Relaxed structures: Pnma PdSi(011) on P42/mnm ZnF2(101)

2 cells of PdSi(011) on 3 of ZnF2(101), with [100] along [10-1]; the film is strained by +0.6% and −0.1% in the plane and −0.3% along its normal. The learned potential PET-MAD placed the film on the substrate, for up to three pairs of terminations. DFT then relaxed up to 6 Å on each side of the interface, with the rest of the substrate held and the rest of the film rigid, and the same atoms of each slab alone.

The interface (84 F, 32 Pd, 32 Si and 42 Zn atoms), relaxed in r2SCAN+rVV10:
190
Lattice="0 5.6338 0 -14.0489 0 0 0 0 43.2" pbc="T T F"
F -13.109 0.797 6.955
F -8.426 0.797 6.955
F -3.743 0.797 6.955
F -12.651 3.614 6.953
F -7.968 3.614 6.953
F -3.285 3.614 6.953
Zn -11.854 2.051 7.739
Zn -7.171 2.051 7.739
Zn -2.488 2.051 7.739
Zn -13.906 4.866 7.742
Zn -9.223 4.866 7.742
Zn -4.54 4.866 7.742
F -10.78 0.369 8.412
F -6.097 0.369 8.412
F -1.414 0.369 8.412
F -10.294 3.182 8.412
F -5.611 3.182 8.412
F -0.928 3.182 8.412
F -12.625 1.882 9.584
F -7.942 1.882 9.584
F -3.259 1.882 9.584
F -13.132 4.696 9.584
F -8.449 4.696 9.584
F -3.766 4.696 9.584
Zn -11.674 0.238 10.279
Zn -6.991 0.238 10.279
Zn -2.308 0.238 10.279
Zn -9.402 3.054 10.28
Zn -4.719 3.054 10.28
Zn -0.036 3.054 10.28
F -10.284 1.421 11.074
F -5.601 1.421 11.074
F -0.918 1.421 11.074
F -10.79 4.24 11.073
F -6.107 4.24 11.073
F -1.424 4.24 11.073
F -12.631 0.152 12.104
F -7.948 0.152 12.104
F -3.265 0.152 12.104
F -13.125 2.969 12.104
F -8.443 2.969 12.104
F -3.759 2.969 12.104
Zn -9.366 1.331 12.892
Zn -4.683 1.331 12.892
Zn 0 1.331 12.892
Zn -11.707 4.148 12.892
Zn -7.024 4.148 12.892
Zn -2.341 4.148 12.892
F -10.784 2.51 13.68
F -6.101 2.51 13.68
F -1.418 2.51 13.68
F -10.289 5.327 13.68
F -5.606 5.327 13.68
F -0.923 5.327 13.68
F -13.125 1.228 14.707
F -8.443 1.228 14.707
F -3.759 1.228 14.707
F -12.631 4.045 14.707
F -7.948 4.045 14.707
F -3.265 4.045 14.707
Zn -11.707 2.407 15.495
Zn -7.024 2.407 15.495
Zn -2.341 2.407 15.495
Zn -9.366 5.224 15.495
Zn -4.683 5.224 15.495
Zn 0 5.224 15.495
F -10.784 0.769 16.284
F -6.101 0.769 16.284
F -1.418 0.769 16.284
F -10.289 3.585 16.284
F -5.606 3.585 16.284
F -0.923 3.585 16.284
F -12.631 2.304 17.311
F -7.948 2.304 17.311
F -3.265 2.304 17.311
F -13.125 5.121 17.311
F -8.443 5.121 17.311
F -3.759 5.121 17.311
Zn -11.707 0.665 18.099
Zn -7.024 0.665 18.099
Zn -2.341 0.665 18.099
Zn -9.366 3.482 18.099
Zn -4.683 3.482 18.099
Zn 0 3.482 18.099
F -10.289 1.844 18.887
F -5.606 1.844 18.887
F -0.923 1.844 18.887
F -10.784 4.661 18.887
F -6.101 4.661 18.887
F -1.418 4.661 18.887
F -3.303 0.498 19.877
F -12.622 0.638 19.905
F -7.886 0.56 19.922
F -3.73 3.327 19.893
F -13.152 3.41 19.934
F -8.441 3.4 19.934
Zn -9.25 1.74 20.691
Zn -4.686 1.703 20.664
Zn -0.036 1.798 20.703
Zn -11.646 4.477 20.67
Zn -2.381 4.506 20.735
Zn -7.029 4.559 20.765
F -0.95 0.127 21.323
F -10.292 0.185 21.323
F -5.625 0.098 21.501
F -10.777 2.814 21.504
F -6.098 2.902 21.474
F -1.383 2.986 21.705
F -12.498 4.996 22.33
F -3.692 1.641 22.4
F -3.343 4.47 22.522
F -8.401 1.44 22.608
F -13.213 1.806 22.589
F -7.954 4.314 22.622
Zn -11.348 1.307 22.68
Zn -0.087 5.599 23.114
Zn -4.573 0.071 23.292
Zn -7.017 2.66 23.261
Zn -2.372 2.602 23.542
F -1.568 0.713 23.918
F -5.895 1.272 23.986
F -10.608 0.334 24.067
Zn -8.66 5.617 24.141
F -10.005 2.944 24.233
F -5.772 4.171 24.153
F -13.474 4.174 24.404
Si -9.761 3.182 25.841
Si -2.65 3.168 25.8
Si -6.129 4.028 25.882
Si -13.254 3.96 26.042
Pd -8.278 4.969 26.483
Pd -11.82 2.169 26.75
Pd -7.634 2.23 26.676
Pd -4.8 2.181 26.686
Pd -1.316 4.98 26.785
Pd -11.131 4.899 26.906
Pd -4.114 4.928 26.862
Pd -0.596 2.243 26.963
Si -13.242 0.359 27.516
Si -6.226 0.37 27.49
Si -9.677 1.16 27.466
Si -2.716 1.208 27.484
Si -4.165 3.203 28.738
Si -7.693 3.959 28.671
Si -11.173 3.181 28.793
Si -0.672 3.951 28.813
Pd -6.253 2.144 29.436
Pd -13.265 2.121 29.511
Pd -9.758 5.018 29.482
Pd -2.756 5.033 29.509
Pd -9.134 2.185 29.742
Pd -5.655 4.964 29.748
Pd -2.138 2.19 29.781
Pd -12.652 4.956 29.764
Si -7.715 0.373 30.564
Si -0.698 0.37 30.585
Si -11.212 1.138 30.583
Si -4.227 1.146 30.579
Si -12.812 3.148 31.662
Si -5.788 3.148 31.662
Si -9.304 4.001 31.663
Si -2.279 4.001 31.663
Pd -7.889 2.16 32.435
Pd -0.864 2.16 32.435
Pd -11.403 4.991 32.441
Pd -4.379 4.991 32.441
Pd -10.753 2.2 32.742
Pd -3.729 2.2 32.742
Pd -7.241 4.954 32.737
Pd -0.217 4.954 32.737
Si -9.355 0.345 33.5
Si -2.33 0.345 33.5
Si -12.868 1.171 33.499
Si -5.844 1.171 33.499
Si -7.302 3.173 34.685
Si -0.278 3.173 34.685
Si -10.812 3.975 34.692
Si -3.788 3.975 34.692
Pd -9.393 2.093 35.284
Pd -2.369 2.093 35.284
Pd -12.906 5.053 35.281
Pd -5.881 5.053 35.281
Pd -12.207 2.16 35.564
Pd -5.183 2.16 35.564
Pd -8.692 4.99 35.564
Pd -1.668 4.99 35.564
Si -10.822 0.301 36.299
Si -3.797 0.301 36.299
Si -7.308 1.216 36.301
Si -0.283 1.216 36.301

The strained slab of Pnma PdSi(011) alone (32 Pd and 32 Si atoms), relaxed in r2SCAN+rVV10:
64
Lattice="0 5.6338 0 -14.0489 0 0 0 0 24" pbc="T T F"
Si -9.76 3.113 6.749
Si -2.736 3.113 6.749
Si -13.273 4.003 6.75
Si -6.249 4.003 6.75
Pd -11.879 2.162 7.569
Pd -4.854 2.162 7.569
Pd -8.366 4.954 7.569
Pd -1.342 4.954 7.569
Pd -7.656 2.214 7.795
Pd -0.631 2.214 7.795
Pd -11.168 4.902 7.794
Pd -4.144 4.902 7.794
Si -13.269 0.329 8.381
Si -6.245 0.329 8.381
Si -9.758 1.153 8.38
Si -2.733 1.153 8.38
Si -11.176 3.174 9.603
Si -4.152 3.174 9.603
Si -7.664 3.942 9.604
Si -0.64 3.942 9.604
Pd -13.267 2.118 10.36
Pd -6.243 2.118 10.36
Pd -9.756 4.997 10.36
Pd -2.731 4.997 10.36
Pd -9.147 2.167 10.649
Pd -2.123 2.167 10.649
Pd -12.659 4.947 10.651
Pd -5.634 4.947 10.651
Si -7.715 0.349 11.444
Si -0.691 0.349 11.444
Si -11.226 1.132 11.447
Si -4.202 1.132 11.448
Si -12.801 3.13 12.536
Si -5.777 3.13 12.536
Si -9.292 3.983 12.537
Si -2.268 3.983 12.537
Pd -7.877 2.142 13.309
Pd -0.853 2.142 13.309
Pd -11.392 4.973 13.315
Pd -4.368 4.973 13.315
Pd -10.742 2.182 13.616
Pd -3.717 2.182 13.616
Pd -7.23 4.936 13.611
Pd -0.205 4.936 13.611
Si -9.344 0.327 14.374
Si -2.319 0.327 14.374
Si -12.857 1.153 14.373
Si -5.832 1.153 14.373
Si -7.291 3.155 15.559
Si -0.267 3.155 15.559
Si -10.801 3.957 15.566
Si -3.776 3.957 15.566
Pd -9.382 2.075 16.158
Pd -2.357 2.075 16.158
Pd -12.895 5.035 16.155
Pd -5.87 5.035 16.155
Pd -12.196 2.142 16.438
Pd -5.171 2.142 16.438
Pd -8.681 4.972 16.438
Pd -1.656 4.972 16.438
Si -10.811 0.283 17.173
Si -3.786 0.283 17.173
Si -7.296 1.198 17.175
Si -0.272 1.198 17.175
